Relaxed structures: R-3m RbHoS2(10-14) on P3221 SiO2(10-10)

3 cells of RbHoS2(10-14) on 4 of SiO2(10-10), with [12-3-1] along [1-210]; the film is strained by −0.2% and −2.2% in the plane and +0.6% along its normal. The learned potential PET-MAD placed the film on the substrate, for up to three pairs of terminations. DFT then relaxed up to 6 Å on each side of the interface, with the rest of the substrate held and the rest of the film rigid, and the same atoms of each slab alone.

The interface (21 Ho, 120 O, 21 Rb, 42 S and 60 Si atoms), relaxed in r2SCAN+rVV10:
264
Lattice="-9.748 0 0 -4.874 -10.7655 0 0 0 56" pbc="T T F"
O -8.764 -6.82 7.416
O -3.89 -6.82 7.416
O -8.764 -1.437 7.416
O -3.89 -1.437 7.416
O -11.87 -10.005 7.655
O -6.995 -10.005 7.655
O -6.995 -4.622 7.655
O -2.122 -4.622 7.655
Si -8.28 -5.601 8.205
Si -3.406 -5.601 8.205
Si -8.28 -0.218 8.205
Si -3.406 -0.218 8.205
Si -10.784 -9.182 8.423
Si -5.91 -9.182 8.423
Si -10.784 -3.799 8.423
Si -5.91 -3.799 8.423
O -9.342 -9.734 8.512
O -4.468 -9.734 8.512
O -9.342 -4.351 8.512
O -4.468 -4.351 8.512
O -11.064 -7.963 9.368
O -6.19 -7.963 9.368
O -6.19 -2.581 9.368
O -1.316 -2.581 9.368
O -7.778 -5.902 9.77
O -2.904 -5.902 9.77
O -7.778 -0.52 9.77
O -2.904 -0.52 9.77
Si -11.986 -7.179 10.465
Si -7.112 -7.179 10.465
Si -7.112 -1.796 10.465
Si -2.238 -1.796 10.465
O -12.996 -8.296 11.04
O -8.122 -8.296 11.04
O -8.122 -2.913 11.04
O -3.248 -2.913 11.04
O -11.05 -6.605 11.651
O -6.176 -6.605 11.651
O -6.176 -1.223 11.651
O -1.302 -1.223 11.651
O -10.09 -9.585 12.174
O -5.216 -9.585 12.174
O -10.09 -4.202 12.174
O -5.216 -4.202 12.174
Si -13.493 -8.963 12.419
Si -8.619 -8.963 12.419
Si -8.619 -3.581 12.419
Si -3.745 -3.581 12.419
Si -11.053 -5.383 12.72
Si -6.179 -5.383 12.72
Si -6.179 0 12.72
Si -1.305 0 12.72
O -12.53 -10.161 12.946
O -7.656 -10.161 12.946
O -7.656 -4.779 12.946
O -2.782 -4.779 12.946
O -8.641 -7.781 13.514
O -3.767 -7.781 13.514
O -8.641 -2.398 13.514
O -3.767 -2.398 13.514
O -10.51 -5.987 14.113
O -5.636 -5.987 14.113
O -5.636 -0.604 14.113
O -0.762 -0.604 14.113
Si -9.575 -7.177 14.681
Si -4.701 -7.177 14.681
Si -9.575 -1.794 14.681
Si -4.701 -1.794 14.681
O -10.51 -8.367 15.249
O -5.636 -8.367 15.249
O -10.51 -2.984 15.249
O -5.636 -2.984 15.249
O -8.641 -6.573 15.847
O -3.767 -6.573 15.847
O -8.641 -1.19 15.847
O -3.767 -1.19 15.847
O -12.53 -9.575 16.415
O -7.656 -9.575 16.415
O -7.656 -4.193 16.415
O -2.782 -4.193 16.415
Si -11.053 -8.971 16.641
Si -6.179 -8.971 16.641
Si -11.053 -3.588 16.641
Si -6.179 -3.588 16.641
Si -8.616 -5.383 16.941
Si -3.742 -5.383 16.941
Si -8.616 0 16.941
Si -3.742 0 16.941
O -10.093 -10.161 17.167
O -5.219 -10.161 17.167
O -10.093 -4.779 17.167
O -5.219 -4.779 17.167
O -11.078 -7.781 17.735
O -6.204 -7.781 17.735
O -6.204 -2.398 17.735
O -1.33 -2.398 17.735
O -8.073 -5.987 18.334
O -3.199 -5.987 18.334
O -8.073 -0.604 18.334
O -3.199 -0.604 18.334
Si -12.012 -7.177 18.902
Si -7.138 -7.177 18.902
Si -7.138 -1.794 18.902
Si -2.264 -1.794 18.902
O -12.947 -8.367 19.47
O -8.073 -8.367 19.47
O -8.073 -2.984 19.47
O -3.199 -2.984 19.47
O -11.078 -6.573 20.068
O -6.204 -6.573 20.068
O -6.204 -1.19 20.068
O -1.33 -1.19 20.068
O -10.093 -9.575 20.636
O -5.219 -9.575 20.636
O -10.093 -4.193 20.636
O -5.219 -4.193 20.636
Si -13.49 -8.971 20.862
Si -8.616 -8.971 20.862
Si -8.616 -3.588 20.862
Si -3.742 -3.588 20.862
Si -11.053 -5.383 21.162
Si -6.179 -5.383 21.162
Si -6.179 0 21.162
Si -1.305 0 21.162
O -12.53 -10.161 21.388
O -7.656 -10.161 21.388
O -7.656 -4.779 21.388
O -2.782 -4.779 21.388
O -8.641 -7.781 21.956
O -3.767 -7.781 21.956
O -8.641 -2.398 21.956
O -3.767 -2.398 21.956
O -10.532 -5.996 22.558
O -5.637 -5.976 22.557
O -5.612 -0.583 22.551
O -0.782 -0.643 22.554
Si -9.578 -7.177 23.116
Si -4.682 -7.155 23.115
Si -9.469 -1.708 23.149
Si -4.642 -1.727 23.153
O -5.555 -8.379 23.683
O -10.515 -8.348 23.75
O -10.243 -2.948 23.876
O -5.574 -2.825 23.881
O -8.607 -6.524 24.213
O -3.712 -6.513 24.231
O -8.513 -0.968 24.207
O -3.662 -1.026 24.245
O -2.739 -4.097 24.644
O -7.593 -4.223 24.812
O -7.555 -9.411 24.952
Si -11.027 -3.593 25.091
Si -10.941 -8.88 25.221
Si -6.046 -8.851 25.151
Si -6.159 -3.54 25.211
O -12.412 -9.523 25.274
Si -3.676 -5.291 25.28
Si -8.479 -10.641 25.393
Si -8.496 -5.417 25.38
Si -13.446 -10.761 25.52
O -10.197 -5.017 25.585
O -5.136 -4.732 25.6
O -9.95 -10.062 25.72
O -5.165 -10.105 25.656
O -5.938 -7.544 26.09
O -10.774 -7.629 26.246
O -1.395 -2.547 26.317
O -6.366 -2.51 26.424
O -2.845 -5.792 26.571
O -8.086 -6.186 26.706
Si -11.029 -6.127 26.785
O -8.297 -0.879 26.83
O -3.068 -0.587 26.755
Si -2.7 -2.089 27.152
Si -6.891 -7.13 27.377
O -8.613 -3.589 27.352
Si -7.681 -2.298 27.423
O -3.652 -3.098 27.764
O -7.459 -8.464 28.008
O -10.467 -5.721 28.158
Rb -10.252 -9.809 28.819
S -6.064 -5.884 28.865
Ho -8.8 -4.796 29.275
S -7.289 -2.011 29.472
S -13.924 -9.228 29.751
Rb -12.402 -6.343 30.011
Ho -6.741 -8.404 30.084
S -10.784 -3.384 30.304
Rb -4.304 -3.027 30.275
Ho -9.785 -0.901 30.317
S -2.604 -0.192 30.308
S -9.192 -7.243 30.438
S -8.08 -4.514 32.668
S -6.48 -8.162 32.812
Rb -12.973 -8.871 32.94
S -9.699 -0.927 32.897
Ho -8.973 -7.05 33.044
Rb -6.515 -1.668 32.998
Ho -7.436 -10.702 33.11
Ho -10.555 -3.545 33.057
Rb -4.963 -5.339 33.154
S -9.869 -9.65 33.325
S -11.527 -6.035 33.3
S -3.372 -2.51 33.335
S -7.295 -10.641 35.808
S -8.92 -7.053 35.808
S -10.545 -3.464 35.808
Ho -9.822 -9.635 36.049
Ho -11.446 -6.046 36.049
Ho -3.323 -2.458 36.049
Rb -5.76 -7.843 36.051
Rb -7.385 -4.255 36.051
Rb -9.009 -0.666 36.051
S -12.349 -8.633 36.295
S -4.225 -5.044 36.295
S -5.85 -1.456 36.295
S -9.763 -9.578 38.798
S -11.388 -5.99 38.798
S -3.264 -2.401 38.798
Rb -6.603 -10.369 39.042
Ho -12.289 -8.572 39.04
Rb -8.228 -6.78 39.042
Ho -4.166 -4.983 39.04
Rb -9.852 -3.192 39.042
Ho -5.791 -1.395 39.04
S -5.068 -7.569 39.285
S -6.693 -3.981 39.285
S -8.317 -0.393 39.285
S -12.23 -8.515 41.789
S -4.107 -4.927 41.789
S -5.732 -1.338 41.789
Rb -9.071 -9.306 42.033
Ho -5.009 -7.508 42.031
Rb -10.695 -5.717 42.033
Ho -6.633 -3.92 42.031
Rb -2.572 -2.129 42.033
Ho -8.258 -0.332 42.031
S -5.911 -10.095 42.276
S -7.536 -6.506 42.276
S -9.16 -2.918 42.276
S -4.964 -7.5 44.833
S -6.588 -3.912 44.833
S -8.213 -0.323 44.833
Ho -5.84 -10.051 45.055
Rb -11.595 -8.284 45.069
Ho -7.465 -6.462 45.055
Rb -3.472 -4.695 45.069
Ho -9.089 -2.874 45.055
Rb -5.096 -1.107 45.069
S -8.405 -9.042 45.168
S -10.029 -5.453 45.168
S -1.906 -1.865 45.168
S -5.918 -10.084 47.826
Ho -8.481 -9.074 47.816
S -7.543 -6.495 47.826
Ho -10.106 -5.485 47.816
S -9.167 -2.906 47.826
Ho -1.983 -1.897 47.816
S -10.884 -7.994 48.269
Rb -4.363 -7.252 48.326
S -2.761 -4.405 48.269
Rb -5.988 -3.664 48.326
S -4.386 -0.817 48.269
Rb -7.613 -0.075 48.326

The strained slab of R-3m RbHoS2(10-14) alone (21 Ho, 21 Rb and 42 S atoms), relaxed in r2SCAN+rVV10:
84
Lattice="-9.748 0 0 -4.874 -10.7655 0 0 0 32" pbc="T T F"
Rb -12.364 -7.681 6.733
Rb -4.242 -4.093 6.744
Rb -5.865 -0.504 6.734
S -13.989 -10.539 6.813
S -5.866 -6.951 6.813
S -7.49 -3.362 6.814
Ho -6.631 -9.454 7.277
S -9.178 -8.437 7.26
Ho -8.255 -5.866 7.277
S -10.802 -4.848 7.26
Ho -9.88 -2.277 7.277
S -2.679 -1.26 7.26
S -6.704 -9.484 9.891
S -8.329 -5.896 9.891
S -9.954 -2.307 9.891
Rb -13.248 -10.237 10.006
Ho -9.257 -8.47 10.015
Rb -5.124 -6.649 10.005
Ho -10.882 -4.882 10.015
Rb -6.75 -3.06 10.007
Ho -2.759 -1.293 10.015
S -11.743 -7.427 10.235
S -3.62 -3.838 10.235
S -5.244 -0.25 10.235
S -9.176 -8.422 12.773
S -10.801 -4.834 12.773
S -2.678 -1.245 12.773
Rb -6.016 -9.213 13.016
Ho -11.702 -7.415 13.014
Rb -7.641 -5.624 13.016
Ho -3.579 -3.827 13.014
Rb -9.266 -2.036 13.016
Ho -5.204 -0.238 13.014
S -12.605 -10.002 13.259
S -4.481 -6.413 13.259
S -6.106 -2.825 13.259
S -11.644 -7.359 15.763
S -3.52 -3.771 15.763
S -5.145 -0.182 15.763
Ho -12.545 -9.941 16.005
Rb -8.484 -8.15 16.007
Ho -4.422 -6.352 16.005
Rb -10.108 -4.561 16.007
Ho -6.047 -2.764 16.005
Rb -1.985 -0.973 16.007
S -5.324 -8.939 16.25
S -6.949 -5.35 16.25
S -8.574 -1.762 16.25
S -12.487 -9.884 18.754
S -4.363 -6.296 18.754
S -5.988 -2.707 18.754
Rb -9.327 -10.675 18.998
Ho -5.265 -8.878 18.996
Rb -10.951 -7.087 18.998
Ho -6.89 -5.289 18.996
Rb -2.828 -3.498 18.998
Ho -8.514 -1.701 18.996
S -7.792 -7.876 19.241
S -9.417 -4.287 19.241
S -1.293 -0.699 19.241
S -5.22 -8.87 21.798
S -6.845 -5.281 21.798
S -8.469 -1.693 21.798
Rb -11.851 -9.653 22.034
Ho -7.721 -7.832 22.02
Rb -3.728 -6.064 22.034
Ho -9.346 -4.243 22.02
Rb -5.352 -2.476 22.034
Ho -1.222 -0.655 22.02
S -8.661 -10.411 22.133
S -10.286 -6.823 22.133
S -2.162 -3.234 22.133
Ho -8.738 -10.443 24.781
S -7.799 -7.864 24.791
Ho -10.362 -6.855 24.781
S -9.423 -4.276 24.791
Ho -2.239 -3.266 24.781
S -1.3 -0.687 24.791
S -11.14 -9.363 25.234
S -3.017 -5.774 25.234
S -4.642 -2.186 25.234
Rb -4.62 -8.622 25.291
Rb -6.244 -5.033 25.291
Rb -7.869 -1.445 25.291

The interface (21 Ho, 120 O, 21 Rb, 42 S and 60 Si atoms), relaxed in r2SCAN+rVV10:
264
Lattice="-9.748 0 0 -4.874 -10.7655 0 0 0 56" pbc="T T F"
O -10.149 -6.26 6.971
O -5.275 -6.26 6.971
O -5.275 -0.878 6.971
O -0.401 -0.878 6.971
Si -9.779 -7.012 8.222
Si -4.905 -7.012 8.222
Si -9.779 -1.629 8.222
Si -4.905 -1.629 8.222
O -10.487 -8.347 8.764
O -5.613 -8.347 8.764
O -10.487 -2.964 8.764
O -5.613 -2.964 8.764
O -8.673 -6.57 9.318
O -3.799 -6.57 9.318
O -8.673 -1.187 9.318
O -3.799 -1.187 9.318
O -12.494 -9.588 9.908
O -7.62 -9.588 9.908
O -7.62 -4.205 9.908
O -2.746 -4.205 9.908
Si -11.027 -8.972 10.154
Si -6.153 -8.972 10.154
Si -11.027 -3.589 10.154
Si -6.153 -3.589 10.154
Si -8.588 -5.385 10.43
Si -3.714 -5.385 10.43
Si -8.588 -0.003 10.43
Si -3.714 -0.003 10.43
O -10.067 -10.167 10.66
O -5.193 -10.167 10.66
O -10.067 -4.784 10.66
O -5.193 -4.784 10.66
O -11.06 -7.793 11.257
O -6.186 -7.793 11.257
O -6.186 -2.411 11.257
O -1.312 -2.411 11.257
O -8.052 -6.005 11.813
O -3.178 -6.005 11.813
O -8.052 -0.623 11.813
O -3.178 -0.623 11.813
Si -12.003 -7.187 12.417
Si -7.129 -7.187 12.417
Si -7.129 -1.804 12.417
Si -2.255 -1.804 12.417
O -12.946 -8.37 12.981
O -8.072 -8.37 12.981
O -8.072 -2.987 12.981
O -3.198 -2.987 12.981
O -11.078 -6.573 13.582
O -6.204 -6.573 13.582
O -6.204 -1.19 13.582
O -1.33 -1.19 13.582
O -10.093 -9.575 14.15
O -5.219 -9.575 14.15
O -10.093 -4.193 14.15
O -5.219 -4.193 14.15
Si -13.49 -8.971 14.376
Si -8.616 -8.971 14.376
Si -8.616 -3.588 14.376
Si -3.742 -3.588 14.376
Si -11.053 -5.383 14.676
Si -6.179 -5.383 14.676
Si -6.179 0 14.676
Si -1.305 0 14.676
O -12.53 -10.161 14.902
O -7.656 -10.161 14.902
O -7.656 -4.779 14.902
O -2.782 -4.779 14.902
O -8.641 -7.781 15.47
O -3.767 -7.781 15.47
O -8.641 -2.398 15.47
O -3.767 -2.398 15.47
O -10.51 -5.987 16.068
O -5.636 -5.987 16.068
O -5.636 -0.604 16.068
O -0.762 -0.604 16.068
Si -9.575 -7.177 16.636
Si -4.701 -7.177 16.636
Si -9.575 -1.794 16.636
Si -4.701 -1.794 16.636
O -10.51 -8.367 17.205
O -5.636 -8.367 17.205
O -10.51 -2.984 17.205
O -5.636 -2.984 17.205
O -8.641 -6.573 17.802
O -3.767 -6.573 17.802
O -8.641 -1.19 17.802
O -3.767 -1.19 17.802
O -12.53 -9.575 18.371
O -7.656 -9.575 18.371
O -7.656 -4.193 18.371
O -2.782 -4.193 18.371
Si -11.053 -8.971 18.597
Si -6.179 -8.971 18.597
Si -11.053 -3.588 18.597
Si -6.179 -3.588 18.597
Si -8.616 -5.383 18.897
Si -3.742 -5.383 18.897
Si -8.616 0 18.897
Si -3.742 0 18.897
O -10.093 -10.161 19.123
O -5.219 -10.161 19.123
O -10.093 -4.779 19.123
O -5.219 -4.779 19.123
O -11.078 -7.781 19.691
O -6.204 -7.781 19.691
O -6.204 -2.398 19.691
O -1.33 -2.398 19.691
O -8.073 -5.987 20.289
O -3.199 -5.987 20.289
O -8.073 -0.604 20.289
O -3.199 -0.604 20.289
Si -12.012 -7.177 20.857
Si -7.138 -7.177 20.857
Si -7.138 -1.794 20.857
Si -2.264 -1.794 20.857
O -12.947 -8.367 21.426
O -8.073 -8.367 21.426
O -8.073 -2.984 21.426
O -3.199 -2.984 21.426
O -11.078 -6.573 22.023
O -6.204 -6.573 22.023
O -6.204 -1.19 22.023
O -1.33 -1.19 22.023
O -10.093 -9.575 22.592
O -5.219 -9.575 22.592
O -10.093 -4.193 22.592
O -5.219 -4.193 22.592
Si -13.49 -8.971 22.818
Si -8.616 -8.971 22.818
Si -8.616 -3.588 22.818
Si -3.742 -3.588 22.818
Si -11.07 -5.369 23.089
Si -6.184 -5.363 23.094
Si -6.172 -0.03 23.142
Si -1.292 -0.036 23.151
O -7.666 -4.787 23.33
O -2.798 -4.783 23.34
O -12.509 -10.136 23.385
O -7.628 -10.139 23.369
O -3.784 -7.744 23.83
O -8.711 -7.799 23.897
O -3.708 -2.33 23.872
O -8.618 -2.372 23.962
O -10.541 -5.949 24.474
O -5.55 -5.849 24.48
O -5.736 -0.798 24.508
O -0.824 -0.781 24.53
Si -9.553 -7.066 25.042
Si -4.628 -7.047 24.987
Si -4.598 -1.802 25.137
Si -9.482 -1.784 25.245
O -5.699 -8.092 25.598
O -10.522 -8.106 25.836
O -8.407 -6.313 25.869
O -4.96 -3.196 25.869
O -3.478 -6.581 25.988
O -9.781 -3.178 26.032
O -3.95 -0.846 26.271
O -9.02 -0.799 26.51
O -7.82 -9.322 26.585
Si -6.508 -8.471 26.925
O -11.272 -4.955 26.99
O -6.443 -4.824 27.032
O -12.595 -9.493 27.099
Si -11.243 -8.609 27.19
Si -7.666 -5.806 27.195
Si -2.774 -5.905 27.255
Si -8.713 -10.437 27.368
Si -10.059 -3.985 27.43
Si -5.165 -3.856 27.367
Si -13.876 -10.36 27.601
O -10.127 -9.653 27.822
O -5.44 -9.374 27.754
O -7.044 -7.206 27.827
O -3.951 -4.968 27.876
O -11.794 -7.248 27.996
O -8.852 -5.029 28.016
O -5.311 -2.782 28.479
O -10.364 -2.964 28.594
S -2.854 -0.436 29.06
S -13.805 -10.754 29.75
Rb -5.823 -0.744 30.058
Ho -6.678 -9.25 30.546
Rb -4.148 -3.976 30.518
Ho -9.772 -2.553 30.519
Rb -12.343 -7.739 30.639
S -5.765 -6.872 30.684
S -7.426 -3.419 30.811
Ho -8.25 -5.871 30.89
S -9.163 -8.419 30.961
S -10.818 -4.983 31.05
S -6.649 -9.643 33.227
S -10.046 -2.257 33.342
Rb -13.156 -10.305 33.411
Ho -9.177 -8.481 33.64
S -8.298 -5.932 33.591
Ho -10.816 -4.881 33.682
Rb -5.116 -6.687 33.753
Rb -6.79 -3.078 33.801
Ho -2.706 -1.312 33.897
S -5.172 -0.285 33.932
S -11.69 -7.469 33.965
S -3.591 -3.824 33.961
S -9.104 -8.434 36.461
S -10.729 -4.845 36.461
S -2.606 -1.257 36.461
Rb -5.945 -9.224 36.705
Ho -11.631 -7.427 36.703
Rb -7.569 -5.636 36.705
Ho -3.507 -3.838 36.703
Rb -9.194 -2.047 36.705
Ho -5.132 -0.25 36.703
S -12.533 -10.013 36.948
S -4.41 -6.425 36.948
S -6.034 -2.836 36.948
S -11.572 -7.37 39.452
S -3.449 -3.782 39.452
S -5.073 -0.194 39.452
Ho -12.474 -9.952 39.694
Rb -8.412 -8.161 39.696
Ho -4.35 -6.364 39.694
Rb -10.037 -4.573 39.696
Ho -5.975 -2.775 39.694
Rb -1.913 -0.984 39.696
S -5.253 -8.95 39.939
S -6.877 -5.362 39.939
S -8.502 -1.773 39.939
S -12.415 -9.896 42.443
S -4.292 -6.308 42.443
S -5.916 -2.719 42.443
Rb -9.255 -10.687 42.686
Ho -5.193 -8.889 42.684
Rb -10.88 -7.098 42.686
Ho -6.818 -5.301 42.684
Rb -2.756 -3.51 42.686
Ho -8.443 -1.712 42.684
S -7.72 -7.887 42.93
S -9.345 -4.299 42.93
S -1.222 -0.71 42.93
S -5.148 -8.881 45.486
S -6.773 -5.293 45.486
S -8.398 -1.704 45.486
Rb -11.78 -9.664 45.722
Ho -7.649 -7.843 45.709
Rb -3.656 -6.076 45.722
Ho -9.274 -4.255 45.709
Rb -5.281 -2.487 45.722
Ho -1.151 -0.666 45.709
S -8.589 -10.423 45.822
S -10.214 -6.834 45.822
S -2.091 -3.246 45.822
Ho -8.666 -10.454 48.469
S -7.727 -7.876 48.48
Ho -10.29 -6.866 48.469
S -9.352 -4.287 48.48
Ho -2.167 -3.277 48.469
S -1.228 -0.699 48.48
S -11.069 -9.374 48.922
S -2.945 -5.786 48.922
S -4.57 -2.197 48.922
Rb -4.548 -8.633 48.979
Rb -6.172 -5.045 48.979
Rb -7.797 -1.456 48.979
